Relaxed structures: R-3m Cs2O(0001) on I4/mmm SrO2(001)

5 cells of Cs2O(0001) on 6 of SrO2(001), with [10-10] along [100]; the film is strained by +2.0% and −1.8% in the plane and +0.1% along its normal. The learned potential PET-MAD placed the film on the substrate, for up to three pairs of terminations. DFT then relaxed up to 6 Å on each side of the interface, with the rest of the substrate held and the rest of the film rigid, and the same atoms of each slab alone.

The interface (30 Cs, 87 O and 36 Sr atoms), relaxed in r2SCAN+rVV10:
153
Lattice="-7.0633 0 0 -3.5317 -10.595 0 0 0 50.4" pbc="T T F"
O -7.067 -7.07 6.851
O -3.535 -7.07 6.851
O -7.067 -3.539 6.851
O -3.535 -3.539 6.851
O -3.535 -0.007 6.851
O -0.004 -0.007 6.851
Sr -8.833 -8.836 7.65
Sr -5.301 -8.836 7.65
Sr -5.301 -5.304 7.65
Sr -1.77 -5.304 7.65
Sr -5.301 -1.772 7.65
Sr -1.77 -1.772 7.65
O -7.067 -7.07 8.359
O -3.535 -7.07 8.359
O -7.066 -3.538 8.359
O -3.535 -3.538 8.359
O -3.535 -0.007 8.359
O -0.003 -0.007 8.359
O -8.839 -8.824 10.203
O -5.307 -8.824 10.203
O -5.307 -5.292 10.203
O -1.775 -5.292 10.203
O -5.307 -1.76 10.203
O -1.775 -1.76 10.203
Sr -7.068 -7.063 10.954
Sr -3.536 -7.063 10.954
Sr -7.068 -3.531 10.954
Sr -3.536 -3.531 10.954
Sr -3.536 0 10.954
Sr -0.005 0 10.954
O -8.829 -8.829 11.694
O -5.298 -8.829 11.694
O -5.298 -5.298 11.694
O -1.766 -5.298 11.694
O -5.298 -1.766 11.694
O -1.766 -1.766 11.694
O -7.063 -7.063 13.517
O -3.532 -7.063 13.517
O -7.063 -3.532 13.517
O -3.532 -3.532 13.517
O -3.532 0 13.517
O 0 0 13.517
Sr -8.829 -8.829 14.266
Sr -5.298 -8.829 14.266
Sr -5.298 -5.298 14.266
Sr -1.766 -5.298 14.266
Sr -5.298 -1.766 14.266
Sr -1.766 -1.766 14.266
O -7.063 -7.063 15.015
O -3.532 -7.063 15.015
O -7.063 -3.532 15.015
O -3.532 -3.532 15.015
O -3.532 0 15.015
O 0 0 15.015
O -8.829 -8.829 16.837
O -5.298 -8.829 16.837
O -5.298 -5.298 16.837
O -1.766 -5.298 16.837
O -5.298 -1.766 16.837
O -1.766 -1.766 16.837
Sr -7.063 -7.063 17.586
Sr -3.532 -7.063 17.586
Sr -7.063 -3.532 17.586
Sr -3.532 -3.532 17.586
Sr -3.532 0 17.586
Sr 0 0 17.586
O -8.829 -8.829 18.335
O -5.298 -8.829 18.335
O -5.298 -5.298 18.335
O -1.766 -5.298 18.335
O -5.298 -1.766 18.335
O -1.766 -1.766 18.335
O -7.063 -7.063 20.157
O -3.532 -7.063 20.157
O -7.063 -3.532 20.157
O -3.532 -3.532 20.157
O -3.532 0 20.157
O 0 0 20.157
Sr -8.828 -8.83 20.908
Sr -5.297 -8.829 20.907
Sr -8.828 -5.299 20.907
Sr -5.297 -5.298 20.908
Sr -5.296 -1.766 20.908
Sr -1.765 -1.767 20.907
O -7.061 -7.064 21.644
O -3.532 -7.065 21.644
O -7.065 -3.532 21.644
O -3.527 -3.533 21.644
O -3.526 -0.001 21.644
O -0.003 -0.001 21.643
O -8.824 -8.835 23.468
O -5.294 -8.818 23.486
O -8.826 -5.309 23.482
O -5.293 -5.285 23.474
O -5.292 -1.762 23.464
O -1.763 -1.768 23.489
Sr -7.059 -7.062 24.182
Sr -3.528 -7.063 24.181
Sr -7.06 -3.53 24.179
Sr -3.527 -3.531 24.182
Sr -7.061 0.001 24.176
Sr -3.527 0.001 24.18
O -8.827 -8.825 24.977
O -5.293 -8.839 24.997
O -8.824 -5.287 24.992
O -5.294 -5.306 24.985
O -5.297 -1.766 24.973
O -1.761 -1.762 25
Cs -5.34 -10.413 27.994
Cs -8.872 -8.284 28.027
Cs -5.341 -6.183 28.017
Cs -1.809 -4.052 28.004
Cs -5.34 -1.941 28.033
O -10.069 -10.406 29.524
O -6.522 -8.309 29.548
O -2.998 -6.155 29.544
O -6.535 -4.072 29.533
O -2.985 -1.931 29.548
Cs -7.694 -10.413 31.035
Cs -4.162 -8.296 31.035
Cs -7.694 -6.174 31.037
Cs -4.163 -4.055 31.036
Cs -7.694 -1.936 31.031
Cs -10.107 -10.413 34.452
Cs -6.576 -8.294 34.452
Cs -3.044 -6.175 34.452
Cs -6.576 -4.056 34.452
Cs -3.044 -1.937 34.452
O -7.741 -10.407 35.966
O -4.21 -8.288 35.966
O -7.741 -6.169 35.966
O -4.21 -4.05 35.966
O -0.678 -1.931 35.966
Cs -5.387 -10.409 37.486
Cs -8.919 -8.29 37.486
Cs -5.387 -6.171 37.486
Cs -1.855 -4.052 37.486
Cs -5.387 -1.933 37.486
Cs -7.791 -10.414 40.79
Cs -4.259 -8.295 40.79
Cs -7.791 -6.176 40.79
Cs -4.259 -4.057 40.79
Cs -0.727 -1.938 40.79
O -5.417 -10.392 42.257
O -8.948 -8.273 42.257
O -5.417 -6.154 42.257
O -1.885 -4.035 42.257
O -5.417 -1.916 42.257
Cs -10.128 -10.407 43.803
Cs -6.596 -8.288 43.803
Cs -3.064 -6.169 43.803
Cs -6.596 -4.05 43.803
Cs -3.064 -1.931 43.803

The strained slab of R-3m Cs2O(0001) alone (30 Cs and 15 O atoms), relaxed in r2SCAN+rVV10:
45
Lattice="-7.0633 0 0 -3.5317 -10.595 0 0 0 28.8" pbc="T T F"
Cs -5.345 -10.421 6.543
Cs -8.882 -8.296 6.538
Cs -5.342 -6.17 6.542
Cs -1.812 -4.053 6.554
Cs -5.345 -1.94 6.553
O -6.518 -8.294 8.036
O -10.052 -10.411 8.057
O -2.988 -6.177 8.056
O -6.522 -4.055 8.066
O -2.991 -1.935 8.067
Cs -7.689 -10.403 9.557
Cs -4.164 -8.293 9.555
Cs -7.689 -6.183 9.556
Cs -4.159 -4.058 9.565
Cs -7.69 -1.932 9.567
Cs -10.113 -10.411 12.878
Cs -6.581 -8.292 12.878
Cs -3.049 -6.173 12.878
Cs -6.581 -4.054 12.878
Cs -3.049 -1.935 12.878
O -7.747 -10.405 14.393
O -4.215 -8.287 14.393
O -7.747 -6.168 14.393
O -4.215 -4.048 14.393
O -0.683 -1.929 14.393
Cs -5.392 -10.408 15.912
Cs -8.924 -8.289 15.912
Cs -5.392 -6.17 15.912
Cs -1.861 -4.051 15.912
Cs -5.392 -1.932 15.912
Cs -7.796 -10.413 19.216
Cs -4.264 -8.294 19.216
Cs -7.796 -6.175 19.216
Cs -4.264 -4.056 19.216
Cs -0.733 -1.937 19.216
O -5.422 -10.391 20.683
O -8.954 -8.272 20.683
O -5.422 -6.153 20.683
O -1.89 -4.034 20.683
O -5.422 -1.915 20.683
Cs -10.133 -10.406 22.229
Cs -6.601 -8.287 22.229
Cs -3.07 -6.168 22.229
Cs -6.601 -4.049 22.229
Cs -3.07 -1.93 22.229
